Relaxed structures from a DFT study of Nb(NMe2)5 adsorbed on α-cristobalite SiO2(101) with 4.9 single silanols per nm²

They can include metastable forms and reference structures, such as a clean host or a free molecule. Learned potentials proposed many of the starting structures, and made any amorphous part.

A slab (C10H46N5NbO64Si32), relaxed in r2SCAN+rVV10 with the first 40 atoms held:
158
Lattice="12.8567 0 0 -2.0524 12.6918 0 0 0 32" pbc="T T F"
H 7.08 2.814 5
H 3.353 5.987 5
H -0.375 9.16 5
H 8.755 12.333 5
H 1.73 0.184 5.474
H 10.859 3.357 5.474
H 7.132 6.53 5.474
H 3.405 9.703 5.474
O 5.86 1.102 6.332
O 2.133 4.275 6.332
O 11.262 7.448 6.332
O 7.535 10.621 6.332
Si 6.589 2.542 6.355
Si 2.862 5.715 6.355
Si -0.866 8.888 6.355
Si 8.264 12.061 6.355
Si 2.254 0.294 6.843
O 9.267 0.518 6.773
Si 11.383 3.467 6.843
O 5.539 3.691 6.773
Si 7.656 6.64 6.843
O 1.812 6.864 6.773
Si 3.929 9.813 6.843
O 10.941 10.037 6.773
O 0 2.816 6.898
O 9.129 5.989 6.898
O 5.402 9.162 6.898
O 1.675 12.335 6.898
Si 5.232 0.017 7.345
O 2.383 1.84 7.29
Si 1.505 3.19 7.345
O 11.512 5.013 7.29
Si 10.634 6.363 7.345
O 7.785 8.186 7.29
Si 6.907 9.536 7.345
O 4.058 11.358 7.29
O 7.806 2.577 7.414
O 4.078 5.75 7.414
O 0.351 8.923 7.414
O 9.48 12.096 7.414
Si 1.647 8.064 7.845
Si 9.105 1.718 7.855
O 10.408 2.674 7.864
Si 5.377 4.893 7.856
O 6.681 5.846 7.864
O 2.953 9.016 7.866
Si 10.782 11.239 7.852
O -0.774 12.196 7.862
O 5.254 0.663 8.823
O 1.535 3.834 8.822
O 10.651 7.011 8.821
O 6.935 10.139 8.841
O 1.406 7.476 9.327
O 8.917 1.15 9.357
O 5.186 4.336 9.363
O 10.607 10.673 9.354
O 0.061 2.178 10.224
O 9.185 5.352 10.223
O 1.763 11.682 10.24
Si 4.59 0.411 10.266
Si 0.854 3.59 10.257
Si 9.975 6.769 10.261
O 5.466 8.522 10.322
Si 6.283 9.917 10.299
O 3.565 1.611 10.61
O -0.163 4.796 10.589
O 8.966 7.98 10.606
O 5.283 11.155 10.591
Si 1.912 7.677 10.848
Si 9.384 1.367 10.895
Si 5.645 4.546 10.904
Si 11.079 10.896 10.888
O 3.374 7.029 11.029
O 10.859 0.766 11.148
O -0.308 10.285 11.148
O 7.12 3.941 11.151
O 2.058 9.243 11.218
O 9.493 2.936 11.262
O 5.74 6.099 11.323
O -1.662 12.465 11.257
O 5.753 0.433 11.39
Si 12.407 1.145 11.371
O 2.007 3.6 11.394
Si 8.669 4.32 11.368
O 11.136 6.77 11.387
Si 4.886 7.473 11.417
O 7.439 9.935 11.43
Si 1.248 10.631 11.369
Si 3.33 2.739 11.749
Si -0.399 5.914 11.74
Si 5.026 12.262 11.742
O 8.335 0.584 11.848
O 4.599 3.734 11.841
O 0.865 6.919 11.825
Si 8.783 9.094 11.777
O 10.022 10.131 11.832
O -0.218 1.845 12.828
O 8.898 5.02 12.822
O 1.507 11.284 12.841
O 5.016 8.185 12.857
H 9.814 5.062 13.132
H 2.425 11.256 13.148
O 4.671 11.509 13.145
H 0.687 1.8 13.166
O 2.982 2.027 13.175
O -0.728 5.18 13.158
H 8.462 7.439 13.235
O 8.668 8.38 13.226
H 3.369 1.16 13.342
H -0.415 4.275 13.268
H 5.037 10.622 13.26
H 2.849 6.116 13.374
H 2.583 8.524 13.622
H 4.623 7.775 13.688
H 5.852 5.046 13.936
H 6.626 6.569 14.406
C 3.025 6.023 14.453
H 3.711 5.197 14.618
H 6.638 9.868 14.609
C 6.399 5.556 14.743
C 2.604 8.337 14.702
H 7.343 5.015 14.879
H 2.054 5.763 14.898
N 3.55 7.266 15.018
H 1.578 8.083 14.994
H 2.881 9.264 15.204
H 5.014 9.943 15.345
C 6.08 9.831 15.554
H 4.804 3.665 15.651
H 8.373 8.54 15.742
N 5.644 5.579 15.983
N 6.334 8.584 16.247
H 6.388 10.693 16.163
C 5.352 4.232 16.418
H 6.278 3.674 16.618
C 7.727 8.437 16.621
Nb 4.877 7.325 16.675
H 1.717 7.435 17.105
H 7.904 7.46 17.069
H 4.752 4.244 17.328
H 1.465 9.174 17.349
H 8.022 9.205 17.35
N 3.462 8.509 17.547
C 2.041 8.299 17.686
H 7.089 5.718 18.006
H 3.411 10.508 18.209
H 4.991 9.713 18.348
C 3.915 9.559 18.442
N 5.223 6.549 18.533
H 1.758 8.123 18.735
C 6.425 5.802 18.864
H 6.19 4.785 19.211
H 3.414 7.054 19.482
H 3.699 9.327 19.495
H 6.969 6.301 19.679
C 4.331 6.507 19.675
H 4.062 5.47 19.928
H 4.812 6.933 20.568

A slab (C10H46N5NbO64Si32), relaxed in r2SCAN+rVV10 with the first 40 atoms held:
158
Lattice="12.8567 0 0 -2.0524 12.6918 0 0 0 32" pbc="T T F"
H 7.08 2.814 5
H 3.353 5.987 5
H -0.375 9.16 5
H 8.755 12.333 5
H 1.73 0.184 5.474
H 10.859 3.357 5.474
H 7.132 6.53 5.474
H 3.405 9.703 5.474
O 5.86 1.102 6.332
O 2.133 4.275 6.332
O 11.262 7.448 6.332
O 7.535 10.621 6.332
Si 6.589 2.542 6.355
Si 2.862 5.715 6.355
Si -0.866 8.888 6.355
Si 8.264 12.061 6.355
Si 2.254 0.294 6.843
O 9.267 0.518 6.773
Si 11.383 3.467 6.843
O 5.539 3.691 6.773
Si 7.656 6.64 6.843
O 1.812 6.864 6.773
Si 3.929 9.813 6.843
O 10.941 10.037 6.773
O 0 2.816 6.898
O 9.129 5.989 6.898
O 5.402 9.162 6.898
O 1.675 12.335 6.898
Si 5.232 0.017 7.345
O 2.383 1.84 7.29
Si 1.505 3.19 7.345
O 11.512 5.013 7.29
Si 10.634 6.363 7.345
O 7.785 8.186 7.29
Si 6.907 9.536 7.345
O 4.058 11.358 7.29
O 7.806 2.577 7.414
O 4.078 5.75 7.414
O 0.351 8.923 7.414
O 9.48 12.096 7.414
Si 9.107 1.721 7.848
O 10.408 2.677 7.863
Si 5.378 4.89 7.851
O 6.679 5.848 7.863
Si 1.65 8.064 7.853
O 2.953 9.019 7.864
Si 10.781 11.238 7.855
O -0.775 12.195 7.863
O 5.249 0.666 8.816
O 1.528 3.828 8.827
O 10.658 7.016 8.818
O 6.888 10.168 8.833
O 8.932 1.151 9.347
O 5.195 4.293 9.341
O 1.448 7.487 9.349
O 10.602 10.67 9.359
O 9.172 5.371 10.213
O 1.739 11.691 10.236
Si 4.574 0.419 10.254
O 0.064 2.18 10.253
Si 0.856 3.593 10.268
Si 9.972 6.78 10.252
O 5.449 8.548 10.319
Si 6.233 9.965 10.296
O 3.546 1.626 10.576
O -0.16 4.804 10.596
O 8.966 7.996 10.588
O 5.233 11.183 10.642
Si 9.397 1.388 10.878
Si 5.66 4.523 10.876
Si 1.925 7.695 10.885
Si 11.07 10.884 10.897
O 7.135 3.923 11.148
O 3.386 7.062 11.123
O 10.859 0.767 11.16
O 9.527 2.959 11.238
O 5.773 6.091 11.217
O -0.315 10.283 11.163
O 2.052 9.261 11.252
O -1.676 12.452 11.272
O 5.728 0.459 11.378
Si 12.407 1.139 11.39
O 2.01 3.606 11.404
Si 8.679 4.327 11.358
O 11.127 6.782 11.386
Si 4.925 7.455 11.403
O 7.427 9.987 11.391
Si 1.24 10.648 11.379
Si 3.336 2.738 11.735
Si -0.405 5.926 11.741
Si 8.738 9.111 11.743
O 8.333 0.635 11.823
O 4.606 3.737 11.824
O 0.861 6.925 11.836
O 10.012 10.104 11.842
Si 5.011 12.32 11.786
O 8.923 5.028 12.814
O 1.499 11.33 12.839
O -0.223 1.815 12.859
O 5.089 8.022 12.91
H 9.837 5.002 13.134
H 0.686 1.78 13.189
O 3.012 1.998 13.153
O -0.767 5.198 13.155
H 5.987 8.207 13.209
O 8.403 8.383 13.161
H 2.404 11.256 13.177
O 4.722 11.664 13.221
H 3.375 1.112 13.278
H -0.383 4.329 13.317
H 8.711 7.477 13.277
H 6.28 2.193 13.436
H 7.568 11.45 13.645
H 7.978 2.03 13.916
H 5.302 11.867 14.025
C 7.02 2.47 14.199
H 7.13 3.563 14.159
H 9.844 0.392 14.29
C 7.616 12.045 14.565
H 6.166 9.877 14.803
H 8.475 11.686 15.147
H 4.629 2.703 15.246
H 3.4 12.18 15.226
N 6.366 11.911 15.319
H 9.815 3.859 15.402
N 6.602 2.007 15.507
C 6.164 10.51 15.699
H 11.26 1.892 15.893
C 5.45 2.746 15.976
H 5.686 3.812 16.122
H 8.167 3.876 16.06
H 4.138 0.194 16.18
C 9.182 3.533 16.242
H 5.205 10.384 16.201
C 2.948 12.202 16.218
N 9.226 2.097 16.398
H 6.963 10.152 16.36
H 2.557 11.199 16.436
Nb 7.732 0.711 16.558
C 10.58 1.688 16.732
H 5.096 2.345 16.926
H 10.625 0.62 16.952
H 9.565 4.044 17.139
N 3.915 12.606 17.225
H 10.965 2.229 17.608
H 5.843 11.06 18.42
N 8.394 0.412 18.455
H 4.42 0.581 18.492
C 3.279 12.656 18.521
H 8.91 2.391 18.917
H 2.968 11.656 18.858
C 6.255 11.808 19.098
H 6.002 0.387 19.265
C 8.807 1.422 19.403
H 7.252 11.472 19.415
H 9.769 1.16 19.868
H 5.622 11.829 19.997
H 8.079 1.528 20.223

A slab (C10H46N5NbO64Si32), relaxed in r2SCAN+rVV10 with the first 40 atoms held:
158
Lattice="12.8567 0 0 -2.0524 12.6918 0 0 0 32" pbc="T T F"
H 7.08 2.814 5
H 3.353 5.987 5
H -0.375 9.16 5
H 8.755 12.333 5
H 1.73 0.184 5.474
H 10.859 3.357 5.474
H 7.132 6.53 5.474
H 3.405 9.703 5.474
O 5.86 1.102 6.332
O 2.133 4.275 6.332
O 11.262 7.448 6.332
O 7.535 10.621 6.332
Si 6.589 2.542 6.355
Si 2.862 5.715 6.355
Si -0.866 8.888 6.355
Si 8.264 12.061 6.355
Si 2.254 0.294 6.843
O 9.267 0.518 6.773
Si 11.383 3.467 6.843
O 5.539 3.691 6.773
Si 7.656 6.64 6.843
O 1.812 6.864 6.773
Si 3.929 9.813 6.843
O 10.941 10.037 6.773
O 0 2.816 6.898
O 9.129 5.989 6.898
O 5.402 9.162 6.898
O 1.675 12.335 6.898
Si 5.232 0.017 7.345
O 2.383 1.84 7.29
Si 1.505 3.19 7.345
O 11.512 5.013 7.29
Si 10.634 6.363 7.345
O 7.785 8.186 7.29
Si 6.907 9.536 7.345
O 4.058 11.358 7.29
O 7.806 2.577 7.414
O 4.078 5.75 7.414
O 0.351 8.923 7.414
O 9.48 12.096 7.414
Si 5.378 4.894 7.848
Si 9.102 1.72 7.853
O 10.41 2.669 7.865
O 6.682 5.847 7.864
Si 1.65 8.065 7.855
O 2.953 9.019 7.863
Si 10.779 11.24 7.859
O -0.772 12.19 7.864
O 5.258 0.656 8.822
O 1.524 3.774 8.85
O 10.681 7.004 8.822
O 6.935 10.178 8.822
O 5.171 4.335 9.346
O 8.867 1.171 9.354
O 1.457 7.5 9.358
O 10.577 10.701 9.372
O 9.256 5.275 10.181
O 5.456 8.502 10.205
O 1.728 11.68 10.22
Si 4.569 0.405 10.253
O 0.066 2.135 10.334
Si 0.88 3.535 10.31
Si 10.008 6.711 10.251
Si 6.255 9.91 10.253
O 3.561 1.618 10.582
O -0.124 4.765 10.615
O 8.952 7.89 10.578
O 5.239 11.114 10.595
Si 9.352 1.337 10.89
Si 5.659 4.546 10.874
Si 1.918 7.705 10.898
Si 11.025 10.867 10.922
O 10.814 0.695 11.072
O 7.135 3.933 11.078
O 3.394 7.105 11.146
O -0.345 10.283 11.146
O 9.477 2.892 11.33
Si 8.677 4.295 11.342
O 5.779 6.108 11.271
O 2.025 9.272 11.284
O 5.725 0.407 11.383
O 2.04 3.555 11.438
O 11.15 6.73 11.395
Si 4.942 7.484 11.365
O 7.415 9.892 11.381
Si 1.202 10.657 11.371
O -1.762 12.407 11.404
Si 12.332 1.115 11.454
Si 8.726 9.007 11.728
Si 4.985 12.231 11.74
O 8.301 0.544 11.836
Si 3.389 2.718 11.767
O 4.622 3.763 11.823
Si -0.374 5.881 11.761
O 0.871 6.913 11.843
O 9.999 10 11.83
O 8.855 5.077 12.768
O 5.175 8.205 12.812
O 1.423 11.374 12.822
O 12.464 1.873 12.872
O 8.385 8.25 13.133
O 4.629 11.487 13.148
H 3.22 1.011 13.189
O 3.298 1.972 13.199
H 9.725 4.993 13.182
O -0.69 5.145 13.177
H 8.627 7.315 13.181
H 6.079 8.157 13.154
H 4.927 10.574 13.246
H 2.333 11.374 13.153
H -0.413 4.222 13.254
H 12.465 1.421 13.767
H 8.63 12.461 13.785
H 10.183 3.082 13.907
H 8.402 10.708 13.895
H 7.006 11.8 13.97
H -0.734 12.497 13.998
H 8.123 1.685 14.243
C 8.052 11.674 14.273
H 10.803 11.502 14.624
H 1.599 2.102 14.806
C -1.331 12.275 14.89
C 10.237 3.057 15.003
C 8.407 1.55 15.296
H 11.267 3.275 15.293
N 0.04 0.787 15.366
H 9.606 3.869 15.398
N 9.824 1.756 15.483
H 8.121 0.543 15.601
H -0.648 11.868 15.647
C 1.019 1.829 15.692
N 8.208 11.711 15.715
H 7.81 2.267 15.881
H 7.731 9.678 16.003
H 6.346 10.775 16.032
H 0.516 2.721 16.068
C 7.403 10.678 16.324
Nb 11.186 0.647 16.488
H 1.727 1.488 16.46
H 10.47 10.727 16.954
H 7.46 10.735 17.41
H 9.368 3.06 17.542
N 11.268 2.214 17.798
C 10.114 10.876 17.974
H 10.61 4.193 18.116
N 9.456 12.161 18.118
C 10.243 3.158 18.181
H 9.448 10.036 18.221
H 0.281 1.545 18.501
H 0.023 3.295 18.607
H 10.978 10.813 18.65
C 12.394 2.315 18.709
H 9.924 3.004 19.224
C 8.89 12.29 19.441
H 10.434 0.555 19.553
H 8.161 11.491 19.648
H 12.086 2.213 19.76
H 9.667 12.215 20.217

A slab (C10H46N5NbO64Si32), relaxed in r2SCAN+rVV10 with the first 40 atoms held:
158
Lattice="12.8567 0 0 -2.0524 12.6918 0 0 0 32" pbc="T T F"
H 7.08 2.814 5
H 3.353 5.987 5
H -0.375 9.16 5
H 8.755 12.333 5
H 1.73 0.184 5.474
H 10.859 3.357 5.474
H 7.132 6.53 5.474
H 3.405 9.703 5.474
O 5.86 1.102 6.332
O 2.133 4.275 6.332
O 11.262 7.448 6.332
O 7.535 10.621 6.332
Si 6.589 2.542 6.355
Si 2.862 5.715 6.355
Si -0.866 8.888 6.355
Si 8.264 12.061 6.355
Si 2.254 0.294 6.843
O 9.267 0.518 6.773
Si 11.383 3.467 6.843
O 5.539 3.691 6.773
Si 7.656 6.64 6.843
O 1.812 6.864 6.773
Si 3.929 9.813 6.843
O 10.941 10.037 6.773
O 0 2.816 6.898
O 9.129 5.989 6.898
O 5.402 9.162 6.898
O 1.675 12.335 6.898
Si 5.232 0.017 7.345
O 2.383 1.84 7.29
Si 1.505 3.19 7.345
O 11.512 5.013 7.29
Si 10.634 6.363 7.345
O 7.785 8.186 7.29
Si 6.907 9.536 7.345
O 4.058 11.358 7.29
O 7.806 2.577 7.414
O 4.078 5.75 7.414
O 0.351 8.923 7.414
O 9.48 12.096 7.414
Si 5.378 4.894 7.849
Si 1.652 8.065 7.849
Si 9.106 1.718 7.855
O 10.407 2.676 7.864
O 6.681 5.848 7.864
O 2.951 9.022 7.863
Si 10.78 11.237 7.852
O -0.776 12.194 7.863
O 5.226 0.658 8.828
O 1.518 3.833 8.823
O 10.639 6.99 8.834
O 6.94 10.195 8.813
O 5.184 4.326 9.348
O 1.47 7.471 9.339
O 10.593 10.646 9.343
O 8.927 1.144 9.357
O 0.028 2.206 10.248
O 5.453 8.547 10.203
Si 6.245 9.959 10.241
Si 4.564 0.452 10.284
Si 0.829 3.613 10.26
O 9.187 5.362 10.3
Si 9.977 6.776 10.287
O 1.698 11.745 10.29
O 3.582 1.688 10.63
O -0.168 4.841 10.585
O 8.969 7.996 10.613
O 5.226 11.17 10.553
Si 9.388 1.354 10.898
Si 5.662 4.568 10.875
Si 1.945 7.718 10.868
Si 11.065 10.879 10.877
O 7.114 3.923 11.136
O 3.415 7.109 11.136
O -0.331 10.255 11.148
O 10.86 0.756 11.17
O 5.806 6.139 11.223
O 2.066 9.293 11.19
O -1.665 12.453 11.205
O 9.486 2.921 11.274
O 5.742 0.455 11.395
Si 12.413 1.132 11.376
O 1.98 3.63 11.397
Si 8.657 4.298 11.408
O 11.14 6.806 11.414
Si 4.96 7.507 11.351
O 7.395 9.98 11.378
Si 1.213 10.65 11.391
Si -0.381 5.955 11.747
Si 8.722 9.132 11.744
Si 5.001 12.262 11.73
O 8.334 0.557 11.836
Si 3.33 2.822 11.762
O 4.587 3.834 11.836
O 0.887 6.956 11.825
O 9.993 10.127 11.831
O -0.175 1.772 12.848
O 5.197 8.212 12.803
O 8.823 4.937 12.895
O 1.43 11.24 12.886
O 4.658 11.497 13.126
H 0.727 1.696 13.187
O 2.991 2.172 13.213
O -0.684 5.235 13.174
H 6.094 8.142 13.16
O 8.344 8.448 13.173
H 4.993 10.599 13.235
H 2.344 11.292 13.194
H 9.7 4.884 13.296
H -0.215 4.418 13.371
H 6.828 1.867 13.488
H 8.858 7.691 13.473
H 3.691 1.713 13.688
H 5.387 5.356 13.955
H 9.262 2.365 14.136
H 5.722 3.043 14.201
H 10.83 3.175 14.313
C 6.232 2.1 14.383
H 6.943 6.058 14.428
H 5.489 1.283 14.472
C 10.096 2.526 14.821
C 5.966 5.752 14.805
H 8.181 0.464 14.994
H 10.609 1.565 14.977
H 9.695 6.864 15.041
H 5.423 6.642 15.16
H 10.435 5.288 15.381
H 4.19 3.919 15.521
N 7.047 2.171 15.569
C 7.621 0.866 15.849
C 9.903 6.122 15.833
N 6.108 4.774 15.854
H 6.823 0.142 16.071
N 9.638 3.094 16.062
H 7.764 7.582 16.242
C 4.813 4.335 16.33
Nb 7.792 3.838 16.507
N 8.696 5.686 16.487
H 10.587 6.627 16.532
H 11.557 3.843 16.593
H 8.292 0.913 16.707
H 4.252 5.177 16.762
C 10.728 3.243 17.002
C 7.994 6.84 17.023
H 4.916 3.569 17.099
H 11.145 2.261 17.27
H 7.058 6.543 17.495
H 8.614 7.351 17.774
H 10.392 3.729 17.919
H 6.3 1.773 18.133
N 7.505 3.466 18.44
C 6.712 2.363 18.95
H 8.658 5.082 19.125
C 8.069 4.255 19.518
H 7.319 1.701 19.582
H 5.878 2.731 19.566
H 8.721 3.641 20.157
H 7.278 4.668 20.16
